Relaxed structures: Immm LiC(011) on I41/a CaMoO4(001)

4 cells of LiC(011) on 2 of CaMoO4(001), with [01-1] along [110]; the film is strained by +2.8% and +2.6% in the plane and −0.2% along its normal. The learned potential PET-MAD placed the film on the substrate, for up to three pairs of terminations. DFT then relaxed up to 6 Å on each side of the interface, with the rest of the substrate held and the rest of the film rigid, and the same atoms of each slab alone.

The interface (48 C, 14 Ca, 48 Li, 14 Mo and 56 O atoms), relaxed in r2SCAN+rVV10:
180
Lattice="5.2092 5.2092 0 -5.2092 5.2092 0 0 0 53.76" pbc="T T F"
O -0.882 1.164 6.961
O 0.876 4.057 6.96
O -0.882 6.373 6.961
O 0.876 9.266 6.96
Mo -0.004 0.004 7.935
Mo -0.004 5.213 7.935
Ca 2.602 2.605 7.988
Ca 2.602 7.814 7.988
O -1.286 4.317 8.838
O 3.923 4.317 8.838
O -3.926 6.103 8.839
O 1.283 6.103 8.839
O -1.254 1.758 9.774
O 1.255 3.451 9.776
O -1.254 6.967 9.774
O 1.255 8.66 9.776
Mo 0 2.604 10.716
Ca -2.607 5.21 10.712
Ca 2.603 5.21 10.712
Mo 0 7.814 10.716
O 0.802 1.357 11.688
O -0.803 3.852 11.688
O 0.802 6.566 11.688
O -0.803 9.061 11.688
O -3.404 3.867 12.597
O 1.805 3.866 12.597
O -1.805 6.552 12.597
O 3.404 6.552 12.597
Ca 0 0 13.565
Mo -2.605 2.605 13.565
Mo 2.605 2.605 13.565
Ca 0 5.209 13.565
O 1.343 1.805 14.533
O -1.343 3.404 14.533
O 1.343 7.015 14.533
O -1.343 8.613 14.533
O -3.866 4.41 15.423
O 1.343 4.41 15.423
O -1.343 6.008 15.423
O 3.866 6.008 15.423
Ca 0 2.605 16.391
Mo -2.605 5.209 16.391
Mo 2.605 5.209 16.391
Ca 0 7.814 16.391
O -1.805 3.947 17.359
O 3.404 3.947 17.359
O -3.404 6.471 17.359
O 1.805 6.471 17.359
O -0.799 1.262 18.249
O 0.799 3.947 18.249
O -0.799 6.471 18.249
O 0.799 9.156 18.249
Mo 0 0 19.218
Ca -2.605 2.605 19.218
Ca 2.605 2.605 19.218
Mo 0 5.209 19.218
O -1.262 4.41 20.185
O 3.947 4.41 20.185
O -3.947 6.008 20.185
O 1.262 6.008 20.185
O -1.24 1.802 21.082
O 1.228 3.418 21.079
O -1.242 7.008 21.084
O 1.245 8.619 21.079
Ca -2.609 5.21 22.041
Ca 2.605 5.219 22.039
Mo -0.008 2.615 22.066
Mo 0.001 7.816 22.058
O 0.876 1.386 23.009
O -0.869 3.855 23.021
O 0.837 6.572 23.024
O -0.867 9.046 23.009
O -3.523 3.853 23.876
O 1.705 3.957 23.863
O -1.783 6.5 23.91
O 3.564 6.54 23.867
Mo -2.567 2.598 24.74
Mo 2.542 2.628 24.73
Ca -0.045 5.279 24.899
Ca 0.042 10.372 24.899
O 1.305 1.873 25.715
O -1.468 8.654 25.722
O -1.471 3.529 25.755
O 1.578 6.861 25.763
Li 0.517 2.154 27.528
Li -2.004 4.418 27.479
Li -0.841 8.521 27.521
C -4.429 4.871 27.597
Li 1.855 5.977 27.61
C -0.548 6.067 27.691
C 1.912 3.582 28.152
C -1.925 2.099 28.28
C -3.901 5.34 28.634
C -0.083 6.694 28.674
C 2.78 4.17 28.83
C -1.207 2.913 28.893
Li -2.362 6.962 29.216
Li 0.228 4.406 29.292
Li 4.252 5.626 29.281
Li 1.53 8.266 29.253
Li -3.712 5.561 30.914
Li 0.149 6.893 30.928
Li -1.103 2.995 31.021
Li 2.819 4.29 30.986
C 0.407 4.543 31.429
C 4.359 5.795 31.433
C -2.175 7.118 31.427
C 1.701 8.442 31.435
C -0.267 1.211 32.342
C -2.871 3.816 32.342
C 1.036 5.118 32.342
C -1.569 7.723 32.342
Li 1.283 2.819 32.769
Li -1.322 5.424 32.769
Li 2.585 6.726 32.769
Li -0.02 9.331 32.769
Li -0.082 1.446 34.497
Li -2.687 4.05 34.497
Li 1.22 5.353 34.497
Li -1.384 7.957 34.497
C 1.476 3.05 34.928
C -1.128 5.654 34.928
C 2.779 6.956 34.928
C 0.174 9.561 34.928
C -1.834 2.249 35.906
C 2.073 3.551 35.906
C -4.439 4.853 35.906
C -0.532 6.155 35.906
Li -0.285 3.857 36.333
Li 3.622 5.159 36.333
Li -2.889 6.461 36.333
Li 1.018 7.763 36.333
Li -1.649 2.483 38.061
Li 2.258 3.785 38.061
Li -4.254 5.088 38.061
Li -0.347 6.39 38.061
C -0.091 4.087 38.492
C 3.816 5.389 38.492
C -2.696 6.691 38.492
C 1.211 7.994 38.492
C 0.506 4.588 39.47
C 4.413 5.891 39.47
C -2.099 7.193 39.47
C 1.808 8.495 39.47
Li 0.753 2.289 39.897
Li -1.852 4.894 39.897
Li 2.055 6.196 39.897
Li -0.549 8.801 39.897
Li -0.612 0.916 41.625
Li -3.216 3.52 41.625
Li 0.691 4.823 41.625
Li -1.914 7.427 41.625
C 0.946 2.52 42.056
C -1.658 5.124 42.056
C 2.249 6.426 42.056
C -0.356 9.031 42.056
C 1.566 3.128 42.953
C -1.039 5.733 42.953
C 2.868 7.035 42.953
C 0.264 9.64 42.953
Li -0.811 3.36 43.408
Li 3.096 4.662 43.408
Li -3.416 5.964 43.408
Li 0.491 7.267 43.408
Li 1.745 3.296 45.136
Li -0.86 5.9 45.136
Li 3.047 7.203 45.136
Li 0.442 9.807 45.136
C -0.644 3.513 45.606
C 3.263 4.815 45.606
C -3.249 6.117 45.606
C 0.658 7.42 45.606
C 0.023 4.185 46.419
C 3.93 5.487 46.419
C -2.581 6.79 46.419
C 1.326 8.092 46.419
Li 0.205 1.762 46.771
Li -2.399 4.367 46.771
Li 1.508 5.669 46.771
Li -1.097 8.274 46.771

The strained slab of Immm LiC(011) alone (48 C and 48 Li atoms), relaxed in r2SCAN+rVV10:
96
Lattice="5.2092 5.2092 0 -5.2092 5.2092 0 0 0 33.6" pbc="T T F"
Li 0.484 2.02 7.217
Li -2.12 4.625 7.217
Li 1.787 5.927 7.217
Li -0.818 8.532 7.217
C -1.945 2.196 7.582
C 1.962 3.498 7.582
C -4.549 4.801 7.582
C -0.642 6.103 7.582
C -1.267 2.873 8.387
C 2.64 4.175 8.387
C -3.871 5.478 8.387
C 0.036 6.78 8.387
Li 0.242 4.382 8.871
Li 4.149 5.684 8.871
Li -2.362 6.987 8.871
Li 1.545 8.289 8.871
Li -1.107 3.025 10.581
Li 2.8 4.327 10.581
Li -3.712 5.629 10.581
Li 0.195 6.932 10.581
C 0.427 4.56 11.041
C 4.334 5.862 11.041
C -2.178 7.164 11.041
C 1.729 8.467 11.041
C -0.257 1.252 11.948
C -2.862 3.857 11.948
C 1.045 5.159 11.948
C -1.56 7.764 11.948
Li 1.292 2.86 12.376
Li -1.313 5.465 12.376
Li 2.594 6.767 12.376
Li -0.01 9.371 12.376
Li -0.072 1.486 14.104
Li -2.677 4.091 14.104
Li 1.23 5.393 14.104
Li -1.375 7.998 14.104
C 1.486 3.09 14.534
C -1.119 5.695 14.534
C 2.788 6.997 14.534
C 0.183 9.602 14.534
C -1.825 2.289 15.512
C 2.082 3.592 15.512
C -4.429 4.894 15.512
C -0.522 6.196 15.512
Li -0.275 3.897 15.939
Li 3.632 5.2 15.939
Li -2.88 6.502 15.939
Li 1.027 7.804 15.939
Li -1.64 2.524 17.668
Li 2.267 3.826 17.668
Li -4.244 5.128 17.668
Li -0.337 6.431 17.668
C -0.082 4.128 18.098
C 3.825 5.43 18.098
C -2.686 6.732 18.098
C 1.221 8.034 18.098
C 0.515 4.629 19.076
C 4.422 5.931 19.076
C -2.089 7.234 19.076
C 1.817 8.536 19.076
Li 0.762 2.33 19.503
Li -1.842 4.935 19.503
Li 2.065 6.237 19.503
Li -0.54 8.842 19.503
Li -0.602 0.957 21.231
Li -3.207 3.561 21.231
Li 0.7 4.864 21.231
Li -1.905 7.468 21.231
C 0.956 2.56 21.662
C -1.649 5.165 21.662
C 2.258 6.467 21.662
C -0.346 9.072 21.662
C 1.575 3.169 22.559
C -1.029 5.774 22.559
C 2.877 7.076 22.559
C 0.273 9.68 22.559
Li -0.802 3.401 23.015
Li 3.105 4.703 23.015
Li -3.406 6.005 23.015
Li 0.501 7.308 23.015
Li 1.754 3.337 24.742
Li -0.851 5.941 24.742
Li 3.056 7.243 24.742
Li 0.452 9.848 24.742
C -0.635 3.554 25.212
C 3.272 4.856 25.212
C -3.24 6.158 25.212
C 0.667 7.461 25.212
C 0.033 4.226 26.026
C 3.94 5.528 26.026
C -2.572 6.83 26.026
C 1.335 8.133 26.026
Li 0.215 1.803 26.377
Li -2.39 4.407 26.377
Li 1.517 5.71 26.377
Li -1.088 8.314 26.377
